Relaxed surfaces of Al3Si (Pm-3m)

Miller indices refer to the conventional cell with roughly a = 4.0 Å. A slab's termination, or an adsorbate's site, needn't be the most stable one. Unless it was free, the lattice is the bulk crystal's, which may come from another functional.

A (111) slab with F added as an adsorbate (Al36FSi12), relaxed in RPBE with the first 24 atoms held:
49
Lattice="8.5218 4.9201 0 0 9.8402 0 0 0 20.8781" pbc="T T F"
Al 1.433 0.827 5.659
Al 2.841 3.265 5.659
Al 1.408 5.747 5.659
Al 4.274 5.747 5.659
Al 7.089 5.747 5.659
Al 0 8.186 5.659
Al 5.681 8.186 5.659
Al 4.248 10.667 5.659
Al 7.114 10.667 5.659
Si 0 3.28 5.835
Si 5.681 3.28 5.835
Si 2.841 8.2 5.835
Al 0 1.632 8.041
Si 2.841 1.64 8.044
Al 1.427 4.104 8.041
Al 4.254 4.104 8.041
Al 7.109 4.104 8.041
Si 0 6.56 8.044
Al 2.841 6.552 8.041
Si 5.681 6.56 8.044
Al 1.413 9.024 8.041
Al 4.268 9.024 8.041
Al 7.094 9.024 8.041
Al 5.681 11.472 8.041
Si 0.009 0.005 10.257
Al 4.263 2.462 10.311
Al 0.026 4.914 10.347
Si 2.845 4.946 10.299
Al 5.682 4.932 10.315
Al 1.444 7.382 10.335
Al 4.268 7.405 10.348
Al 7.114 7.4 10.334
Si 5.705 9.831 10.299
Al 7.112 12.294 10.315
Al 1.409 2.422 10.368
Al 2.802 9.849 10.367
Si 5.748 3.318 12.518
Si 0.099 3.265 12.593
Si 2.875 8.297 12.594
Al 2.904 3.329 12.687
Al 7.238 5.771 12.67
Al 0.093 8.301 12.671
Al 4.338 10.691 12.686
Al 1.498 5.78 12.759
Al 4.333 5.788 12.766
Al 5.753 8.245 12.759
Al 7.181 10.696 12.765
Al 1.51 10.71 13.449
F 1.547 0.894 15.146

A (111) slab with F added as an adsorbate (Al36FSi12), relaxed in RPBE with the first 24 atoms held:
49
Lattice="8.5218 4.9201 0 0 9.8402 0 0 0 20.8781" pbc="T T F"
Al 1.433 0.827 5.659
Al 2.841 3.265 5.659
Al 1.408 5.747 5.659
Al 4.274 5.747 5.659
Al 7.089 5.747 5.659
Al 0 8.186 5.659
Al 5.681 8.186 5.659
Al 4.248 10.667 5.659
Al 7.114 10.667 5.659
Si 0 3.28 5.835
Si 5.681 3.28 5.835
Si 2.841 8.2 5.835
Al 0 1.632 8.041
Si 2.841 1.64 8.044
Al 1.427 4.104 8.041
Al 4.254 4.104 8.041
Al 7.109 4.104 8.041
Si 0 6.56 8.044
Al 2.841 6.552 8.041
Si 5.681 6.56 8.044
Al 1.413 9.024 8.041
Al 4.268 9.024 8.041
Al 7.094 9.024 8.041
Al 5.681 11.472 8.041
Si 2.825 4.929 10.209
Al 4.201 2.46 10.295
Al 5.652 4.972 10.295
Si 8.47 4.999 10.271
Al 1.35 7.433 10.325
Al 7.054 7.427 10.333
Si 5.587 9.846 10.271
Al 2.776 9.858 10.333
Al 8.441 9.874 10.325
Al 1.386 2.502 10.365
Al 4.207 7.389 10.365
Al 7.059 12.325 10.376
Si 5.542 3.361 12.437
Al 1.632 5.618 12.494
Si 2.754 8.248 12.579
Si 8.438 8.251 12.579
Al 7.156 5.748 12.726
Al 4.281 10.609 12.726
Al 1.42 0.825 12.781
Al 2.881 3.211 12.792
Al 4.341 5.74 12.792
Al 5.677 8.198 12.781
Al 7.044 10.647 12.77
Al 8.505 13.177 12.77
F 7.912 11.833 14.032
